Relaxed structures from a DFT study of these cases:
- the reaction SiH3(nBu) → SiH2(nBu)* + H* (SiH3(nBu) = butylsilane) on bare Ru(0001)
- the reaction SiH3(nBu) → C4H11Si* + H* (by C-H scission; SiH3(nBu) = butylsilane) on bare Ru(0001)

They can include metastable forms and reference structures, such as a clean host or a free molecule. Learned potentials proposed many of the starting structures, and made any amorphous part.

A slab (C4H12Ru64Si), relaxed in r2SCAN+rVV10 with the first 32 atoms held:
81
Lattice="10.788 0 0 -5.394 9.3427 0 0 0 27.5" pbc="T T F"
Ru 0 1.557 6
Ru 2.697 1.557 6
Ru 5.394 1.557 6
Ru 8.091 1.557 6
Ru -1.348 3.893 6
Ru 1.348 3.893 6
Ru 4.045 3.893 6
Ru 6.743 3.893 6
Ru -2.697 6.228 6
Ru 0 6.228 6
Ru 2.697 6.228 6
Ru 5.394 6.228 6
Ru -4.045 8.564 6
Ru -1.348 8.564 6
Ru 1.348 8.564 6
Ru 4.045 8.564 6
Ru 1.348 0.779 8.126
Ru 4.045 0.779 8.126
Ru 6.743 0.779 8.126
Ru 9.44 0.779 8.126
Ru 0 3.114 8.126
Ru 2.697 3.114 8.126
Ru 5.394 3.114 8.126
Ru 8.091 3.114 8.126
Ru -1.348 5.45 8.126
Ru 1.348 5.45 8.126
Ru 4.045 5.45 8.126
Ru 6.743 5.45 8.126
Ru -2.697 7.786 8.126
Ru 0 7.786 8.126
Ru 2.697 7.786 8.126
Ru 5.394 7.786 8.126
Ru -0.002 1.551 10.226
Ru 2.696 1.563 10.243
Ru 5.392 1.561 10.244
Ru 8.091 1.563 10.245
Ru -0.003 6.224 10.244
Ru -4.049 8.562 10.245
Ru 1.351 8.568 10.249
Ru 4.043 8.563 10.246
Ru -1.356 3.895 10.254
Ru 1.35 3.896 10.255
Ru 4.049 3.9 10.261
Ru 6.735 3.899 10.262
Ru -2.696 6.226 10.256
Ru 2.691 6.227 10.255
Ru 5.391 6.221 10.255
Ru -1.357 8.569 10.25
Ru 4.062 0.789 12.315
Ru 6.721 0.789 12.314
Ru 2.725 3.14 12.301
Ru 5.39 3.11 12.299
Ru 8.057 3.139 12.302
Ru -1.364 5.475 12.299
Ru 1.357 5.474 12.299
Ru 4.035 5.454 12.299
Ru 6.745 5.455 12.301
Ru -2.691 7.77 12.314
Ru -0.005 7.779 12.295
Ru 2.682 7.77 12.313
Ru 5.389 7.76 12.312
Ru 1.404 0.756 12.363
Ru 9.379 0.756 12.371
Ru -0.004 3.191 12.395
H 2.66 0.018 13.426
H 8.133 0.022 13.438
Si 0.005 1.532 14.071
H -0.014 3.373 14.069
H 5.337 8.058 14.598
H 5.57 5.816 15.632
H -3.664 6.65 15.633
C 5.419 7.979 15.704
H -3.61 9.199 15.83
C 0.093 1.204 15.917
C 6.11 6.671 16.046
H 4.382 7.979 16.057
C -4.629 9.201 16.233
H 9.861 1.233 16.318
H 0.644 2.027 16.383
H 6.184 6.536 17.128
H -4.53 9.104 17.321

A slab (C4H12Ru64Si), relaxed in r2SCAN+rVV10 with the first 32 atoms held:
81
Lattice="10.788 0 0 -5.394 9.3427 0 0 0 27.5" pbc="T T F"
Ru 0 1.557 6
Ru 2.697 1.557 6
Ru 5.394 1.557 6
Ru 8.091 1.557 6
Ru -1.348 3.893 6
Ru 1.348 3.893 6
Ru 4.045 3.893 6
Ru 6.743 3.893 6
Ru -2.697 6.228 6
Ru 0 6.228 6
Ru 2.697 6.228 6
Ru 5.394 6.228 6
Ru -4.045 8.564 6
Ru -1.348 8.564 6
Ru 1.348 8.564 6
Ru 4.045 8.564 6
Ru 1.348 0.779 8.126
Ru 4.045 0.779 8.126
Ru 6.743 0.779 8.126
Ru 9.44 0.779 8.126
Ru 0 3.114 8.126
Ru 2.697 3.114 8.126
Ru 5.394 3.114 8.126
Ru 8.091 3.114 8.126
Ru -1.348 5.45 8.126
Ru 1.348 5.45 8.126
Ru 4.045 5.45 8.126
Ru 6.743 5.45 8.126
Ru -2.697 7.786 8.126
Ru 0 7.786 8.126
Ru 2.697 7.786 8.126
Ru 5.394 7.786 8.126
Ru -0.007 1.557 10.238
Ru 2.698 1.558 10.245
Ru -2.703 6.225 10.244
Ru -0.007 6.234 10.246
Ru 2.701 6.232 10.246
Ru -4.05 8.575 10.221
Ru 5.397 1.561 10.258
Ru 8.084 1.559 10.257
Ru -1.351 3.9 10.255
Ru 1.349 3.89 10.25
Ru 4.045 3.899 10.256
Ru 6.739 3.887 10.265
Ru 5.395 6.229 10.25
Ru -1.347 8.57 10.251
Ru 1.347 8.561 10.267
Ru 4.043 8.57 10.254
Ru 4.075 0.79 12.312
Ru 6.744 0.772 12.301
Ru 9.406 0.791 12.301
Ru -0.019 3.126 12.312
Ru 2.708 3.134 12.314
Ru 5.386 3.119 12.301
Ru 8.098 3.116 12.3
Ru -1.345 5.43 12.297
Ru 4.035 5.432 12.3
Ru 6.74 5.402 12.298
Ru 1.346 5.461 12.297
Ru 0.024 7.785 12.299
Ru 2.674 7.788 12.301
Ru 1.34 0.851 12.363
Ru -2.63 7.739 12.376
Ru 5.332 7.746 12.401
H 1.356 2.302 13.428
H -2.445 7.486 14.001
H 5.269 7.553 14.073
Si -4.014 8.607 14.07
H 3.832 0.596 14.654
H 4.146 2.875 15.615
H 5.633 1.932 15.709
C 3.82 0.743 15.754
H 1.897 1.689 15.789
C -3.86 8.904 15.915
C 4.608 1.999 16.08
C 2.375 0.809 16.233
H -1.078 9.196 16.158
H -4.873 9.018 16.314
H -3.429 8.012 16.383
H 4.647 2.172 17.159
H 2.371 0.97 17.317

A slab (C4H12Ru64Si), relaxed in r2SCAN+rVV10 with the first 32 atoms held:
81
Lattice="10.788 0 0 -5.394 9.3427 0 0 0 27.5" pbc="T T F"
Ru 0 1.557 6
Ru 2.697 1.557 6
Ru 5.394 1.557 6
Ru 8.091 1.557 6
Ru -1.348 3.893 6
Ru 1.348 3.893 6
Ru 4.045 3.893 6
Ru 6.743 3.893 6
Ru -2.697 6.228 6
Ru 0 6.228 6
Ru 2.697 6.228 6
Ru 5.394 6.228 6
Ru -4.045 8.564 6
Ru -1.348 8.564 6
Ru 1.348 8.564 6
Ru 4.045 8.564 6
Ru 1.348 0.779 8.126
Ru 4.045 0.779 8.126
Ru 6.743 0.779 8.126
Ru 9.44 0.779 8.126
Ru 0 3.114 8.126
Ru 2.697 3.114 8.126
Ru 5.394 3.114 8.126
Ru 8.091 3.114 8.126
Ru -1.348 5.45 8.126
Ru 1.348 5.45 8.126
Ru 4.045 5.45 8.126
Ru 6.743 5.45 8.126
Ru -2.697 7.786 8.126
Ru 0 7.786 8.126
Ru 2.697 7.786 8.126
Ru 5.394 7.786 8.126
Ru -1.348 3.896 10.248
Ru 4.046 3.884 10.223
Ru -2.7 6.232 10.247
Ru 2.697 6.224 10.24
Ru 1.334 8.576 10.229
Ru 4.047 8.571 10.245
Ru -0.005 1.559 10.258
Ru 2.69 1.559 10.26
Ru 5.397 1.554 10.253
Ru 8.094 1.553 10.253
Ru 1.352 3.9 10.257
Ru 6.737 3.901 10.257
Ru 0.006 6.232 10.256
Ru 5.39 6.227 10.257
Ru -4.041 8.573 10.256
Ru -1.354 8.56 10.262
Ru 1.366 0.813 12.306
Ru 4.045 0.779 12.298
Ru 6.723 0.811 12.293
Ru 9.433 0.817 12.299
Ru -0.002 3.134 12.298
Ru 2.686 3.122 12.297
Ru 5.4 3.097 12.313
Ru 8.094 3.116 12.298
Ru 1.328 5.422 12.311
Ru 6.783 5.434 12.314
Ru -1.349 5.457 12.3
Ru -2.671 7.784 12.293
Ru -0.028 7.793 12.297
Ru 5.417 7.805 12.342
Ru 4.028 5.452 12.388
Ru 2.653 7.823 12.358
H 5.33 4.662 13.39
H 2.492 8.098 14.026
H 6.073 8.011 14.175
Si 3.706 6.848 14.278
H 1.284 0.828 14.647
H 9.585 0.466 14.678
C 5.189 7.895 14.89
H -0.258 2.721 15.194
C 4.863 9.297 15.398
H 3.054 6.347 15.526
C 0.7 0.826 15.595
H 5.689 7.284 15.653
C 0.371 2.26 15.965
H 1.273 2.866 16.06
H 1.371 0.369 16.331
H 4.284 9.237 16.327
H -0.176 2.308 16.91

A slab (C4H12Ru64Si), relaxed in r2SCAN+rVV10 with the first 32 atoms held:
81
Lattice="10.788 0 0 -5.394 9.3427 0 0 0 27.5" pbc="T T F"
Ru 0 1.557 6
Ru 2.697 1.557 6
Ru 5.394 1.557 6
Ru 8.091 1.557 6
Ru -1.348 3.893 6
Ru 1.348 3.893 6
Ru 4.045 3.893 6
Ru 6.743 3.893 6
Ru -2.697 6.228 6
Ru 0 6.228 6
Ru 2.697 6.228 6
Ru 5.394 6.228 6
Ru -4.045 8.564 6
Ru -1.348 8.564 6
Ru 1.348 8.564 6
Ru 4.045 8.564 6
Ru 1.348 0.779 8.126
Ru 4.045 0.779 8.126
Ru 6.743 0.779 8.126
Ru 9.44 0.779 8.126
Ru 0 3.114 8.126
Ru 2.697 3.114 8.126
Ru 5.394 3.114 8.126
Ru 8.091 3.114 8.126
Ru -1.348 5.45 8.126
Ru 1.348 5.45 8.126
Ru 4.045 5.45 8.126
Ru 6.743 5.45 8.126
Ru -2.697 7.786 8.126
Ru 0 7.786 8.126
Ru 2.697 7.786 8.126
Ru 5.394 7.786 8.126
Ru 5.39 1.567 10.222
Ru 4.038 3.893 10.238
Ru 6.744 3.895 10.245
Ru 5.394 6.226 10.25
Ru -4.041 8.568 10.246
Ru 1.343 8.561 10.244
Ru 4.039 8.569 10.245
Ru -0.001 1.554 10.266
Ru 2.694 1.563 10.255
Ru 8.093 1.563 10.251
Ru -1.345 3.897 10.258
Ru 1.341 3.895 10.257
Ru -2.697 6.235 10.256
Ru -0.003 6.223 10.266
Ru 2.694 6.235 10.255
Ru -1.348 8.565 10.251
Ru 1.326 0.78 12.301
Ru 9.464 0.777 12.298
Ru 0.002 3.107 12.301
Ru 2.664 3.128 12.301
Ru 8.12 3.125 12.313
Ru -1.356 5.455 12.303
Ru 1.355 5.451 12.3
Ru 4.026 5.462 12.312
Ru 6.754 5.47 12.313
Ru -0.003 7.738 12.298
Ru -2.707 7.768 12.3
Ru 2.702 7.766 12.297
Ru 5.391 7.797 12.297
Ru 3.985 0.741 12.402
Ru 6.808 0.732 12.373
Ru 5.386 3.188 12.361
H 5.401 4.635 13.429
H 6.962 0.496 14.01
H 3.941 0.544 14.078
Si 5.429 1.608 14.072
H 7.888 2.944 14.629
H -2.561 5.228 15.583
C 7.882 3.097 15.729
H -1.082 4.269 15.661
H 5.966 4.057 15.764
C 5.587 1.934 15.912
C -2.103 4.347 16.043
H 8.372 2.205 16.135
C 6.44 3.178 16.214
H 4.576 2.064 16.311
H 6.009 1.045 16.394
H -2.05 4.52 17.121
H 6.444 3.349 17.296

A slab (C4H12Ru64Si), relaxed in r2SCAN+rVV10 with the first 32 atoms held:
81
Lattice="10.788 0 0 -5.394 9.3427 0 0 0 27.5" pbc="T T F"
Ru 0 1.557 6
Ru 2.697 1.557 6
Ru 5.394 1.557 6
Ru 8.091 1.557 6
Ru -1.348 3.893 6
Ru 1.349 3.893 6
Ru 4.046 3.893 6
Ru 6.743 3.893 6
Ru -2.697 6.229 6
Ru 0 6.229 6
Ru 2.697 6.229 6
Ru 5.394 6.229 6
Ru -4.045 8.564 6
Ru -1.348 8.564 6
Ru 1.349 8.564 6
Ru 4.046 8.564 6
Ru 1.349 0.779 8.126
Ru 4.045 0.779 8.126
Ru 6.743 0.779 8.126
Ru 9.44 0.779 8.126
Ru 0 3.114 8.126
Ru 2.697 3.114 8.126
Ru 5.394 3.114 8.126
Ru 8.091 3.114 8.126
Ru -1.348 5.45 8.126
Ru 1.349 5.45 8.126
Ru 4.046 5.45 8.126
Ru 6.743 5.45 8.126
Ru -2.697 7.786 8.126
Ru 0 7.786 8.126
Ru 2.697 7.786 8.126
Ru 5.394 7.786 8.126
Ru 8.089 1.55 10.236
Ru 2.689 1.56 10.247
Ru 5.396 1.559 10.243
Ru -1.347 3.894 10.235
Ru 6.737 3.904 10.24
Ru -2.706 6.226 10.247
Ru 0.002 6.233 10.236
Ru -1.352 8.56 10.244
Ru -0.007 1.561 10.261
Ru 1.342 3.898 10.256
Ru 4.039 3.889 10.262
Ru 2.698 6.23 10.262
Ru 5.39 6.232 10.258
Ru -4.045 8.568 10.265
Ru 1.34 8.569 10.268
Ru 4.044 8.563 10.262
Ru 9.431 0.743 12.301
Ru 1.36 0.758 12.305
Ru 4.042 0.78 12.297
Ru 6.733 0.761 12.297
Ru 2.717 3.124 12.292
Ru 5.362 3.121 12.295
Ru 4.045 5.443 12.302
Ru 1.383 5.475 12.296
Ru 6.711 5.47 12.302
Ru -2.71 7.802 12.297
Ru 0.005 7.795 12.298
Ru 2.688 7.786 12.302
Ru 5.397 7.781 12.303
Ru 0.024 3.103 12.353
Ru 8.017 3.069 12.382
Ru -1.339 5.514 12.402
H 7.77 2.651 13.963
H -1.007 5.803 14.006
H 0.69 2.922 14.174
Si -1.708 4.054 14.239
H 1.267 0.763 14.667
H 9.573 1.144 14.736
C -0.203 3.057 14.875
H 5.117 8.242 15.279
C -0.528 1.669 15.428
H -2.418 4.461 15.488
C 0.701 0.794 15.625
H 0.281 3.699 15.623
C -5.032 8.715 16.034
H -4.134 8.103 16.136
H 1.387 1.261 16.339
H 9.702 1.761 16.368
H 5.216 8.695 16.984
